Relaxed crystal structures

Ca2TiF6 (P-31m), relaxed in r2SCAN+U:
{"group": "P-31m", "cell": {"a": 5.809, "c": 4.411}, "sites": [["Ca", "2c", "1/3", "2/3", 0], ["Ti", "1b", 0, 0, 0.5], ["F", "6k", 0.3227, 0, 0.25]]}

Ca2TiF6 (P-3m1), relaxed in r2SCAN+U:
{"group": "P-3m1", "cell": {"a": 3.779, "c": 9.268}, "sites": [["Ti", "1a", 0, 0, 0], ["Ca", "2d", "1/3", "2/3", 0.3273], ["F", "2c", 0, 0, 0.2396], ["F", "2d", "1/3", "2/3", 0.0742], ["F", "2d", "1/3", "2/3", 0.5849]]}

Ca2TiF6 (I4/mmm), relaxed in r2SCAN+U:
{"group": "I4/mmm", "cell": {"a": 3.78, "c": 16.036}, "sites": [["Ca", "4e", 0, 0, 0.3356], ["Ti", "2a", 0, 0, 0], ["F", "4d", 0, 0.5, 0.25], ["F", "8g", 0, 0.5, 0.079]]}

Ca2TiF6 (P-3m1), relaxed in r2SCAN+U:
{"group": "P-3m1", "cell": {"a": 3.776, "c": 74.353}, "sites": [["Ti", "2d", "1/3", "2/3", 0.0195], ["Ti", "2c", 0, 0, 0.0585], ["Ti", "2d", "1/3", "2/3", 0.9025], ["Ti", "2d", "1/3", "2/3", 0.1364], ["Ca", "2c", 0, 0, 0.1773], ["Ca", "2d", "1/3", "2/3", 0.7797], ["Ca", "2d", "1/3", "2/3", 0.2634], ["Ca", "2c", 0, 0, 0.3064], ["Ca", "2d", "1/3", "2/3", 0.6506], ["Ca", "2d", "1/3", "2/3", 0.3924], ["Ca", "2c", 0, 0, 0.4355], ["Ca", "2d", "1/3", "2/3", 0.5215], ["F", "2d", "1/3", "2/3", 0.9899], ["F", "2c", 0, 0, 0.0289], ["F", "2d", "1/3", "2/3", 0.049], ["F", "2d", "1/3", "2/3", 0.9321], ["F", "2c", 0, 0, 0.088], ["F", "2d", "1/3", "2/3", 0.1069], ["F", "2d", "1/3", "2/3", 0.873], ["F", "2c", 0, 0, 0.1457], ["F", "2d", "1/3", "2/3", 0.1663], ["F", "2d", "1/3", "2/3", 0.8117], ["F", "2c", 0, 0, 0.2094], ["F", "2d", "1/3", "2/3", 0.2313], ["F", "2d", "1/3", "2/3", 0.7476], ["F", "2c", 0, 0, 0.2743], ["F", "2d", "1/3", "2/3", 0.2954], ["F", "2d", "1/3", "2/3", 0.6826], ["F", "2c", 0, 0, 0.3385], ["F", "2d", "1/3", "2/3", 0.3604], ["F", "2d", "1/3", "2/3", 0.6185], ["F", "2c", 0, 0, 0.4034], ["F", "2d", "1/3", "2/3", 0.4245], ["F", "2d", "1/3", "2/3", 0.5536], ["F", "2c", 0, 0, 0.4675], ["F", "2d", "1/3", "2/3", 0.4895]]}

Ca2TiF6 (Immm), relaxed in r2SCAN+U:
{"group": "Immm", "cell": {"a": 3.782, "b": 11.338, "c": 5.347}, "sites": [["Ti", "2a", 0, 0, 0], ["Ca", "4g", 0, 0.3348, 0], ["F", "4j", 0.5, 0, 0.239], ["F", "8l", 0, 0.1626, 0.2446]]}

CaF2 (P-31m), relaxed in r2SCAN+U:
{"group": "P-31m", "cell": {"a": 5.871, "c": 4.63}, "sites": [["Ca", "2c", "1/3", "2/3", 0], ["Ca", "1b", 0, 0, 0.5], ["F", "6k", 0.3312, 0, 0.24]]}

Ca2TiF6 (P-3m1), relaxed in r2SCAN:
{"group": "P-3m1", "cell": {"a": 3.773, "c": 9.252}, "sites": [["Ti", "1a", 0, 0, 0], ["Ca", "2d", "1/3", "2/3", 0.3266], ["F", "2c", 0, 0, 0.2385], ["F", "2d", "1/3", "2/3", 0.0733], ["F", "2d", "1/3", "2/3", 0.5852]]}

Ca2TiF6 (Pmmn), relaxed in r2SCAN+U:
{"group": "Pmmn", "origin": 2, "cell": {"a": 3.782, "b": 5.349, "c": 22.671}, "sites": [["Ca", "2a", 0.25, 0.25, 0.0431], ["Ca", "2a", 0.25, 0.25, 0.2153], ["Ca", "2a", 0.25, 0.25, 0.699], ["Ca", "2a", 0.25, 0.25, 0.871], ["Ti", "2a", 0.25, 0.25, 0.3826], ["Ti", "2a", 0.25, 0.25, 0.5387], ["F", "4e", 0.25, 0.0023, 0.1291], ["F", "4e", 0.25, 0.0025, 0.7849], ["F", "4e", 0.25, 0.0023, 0.957], ["F", "4e", 0.25, 0.0052, 0.3017], ["F", "4e", 0.25, 0.5043, 0.4609], ["F", "4e", 0.25, 0.5079, 0.6162]]}

Ca2TiF6 (P-1), relaxed in r2SCAN:
{"group": "P-1", "cell": {"a": 5.462, "b": 6.669, "c": 17.673, "alpha": 95.23, "beta": 90.65, "gamma": 113.52}, "sites": [["Ca", "2i", 0.0681, 0.6305, 0.6053], ["Ca", "2i", 0.1964, 0.9039, 0.8148], ["Ca", "2i", 0.2183, 0.9487, 0.3308], ["Ca", "2i", 0.3566, 0.2126, 0.5344], ["Ca", "2i", 0.4961, 0.5253, 0.2569], ["Ti", "1a", 0, 0, 0], ["Ti", "2i", 0.09, 0.6966, 0.1387], ["Ti", "2i", 0.2599, 0.5955, 0.987], ["F", "2i", 0.0365, 0.0808, 0.4329], ["F", "2i", 0.1159, 0.2247, 0.2952], ["F", "2i", 0.1108, 0.0006, 0.1177], ["F", "2i", 0.1054, 0.1998, 0.7705], ["F", "2i", 0.1251, 0.4359, 0.1808], ["F", "2i", 0.1764, 0.3405, 0.6354], ["F", "2i", 0.2513, 0.5037, 0.499], ["F", "2i", 0.2524, 0.8647, 0.9423], ["F", "2i", 0.2938, 0.5155, 0.8705], ["F", "2i", 0.3232, 0.6554, 0.3608], ["F", "2i", 0.3213, 0.3217, 0.0213], ["F", "2i", 0.3689, 0.7444, 0.7155], ["F", "2i", 0.4097, 0.8433, 0.228], ["F", "2i", 0.4251, 0.7479, 0.0906], ["F", "2i", 0.46, 0.9191, 0.5708]]}
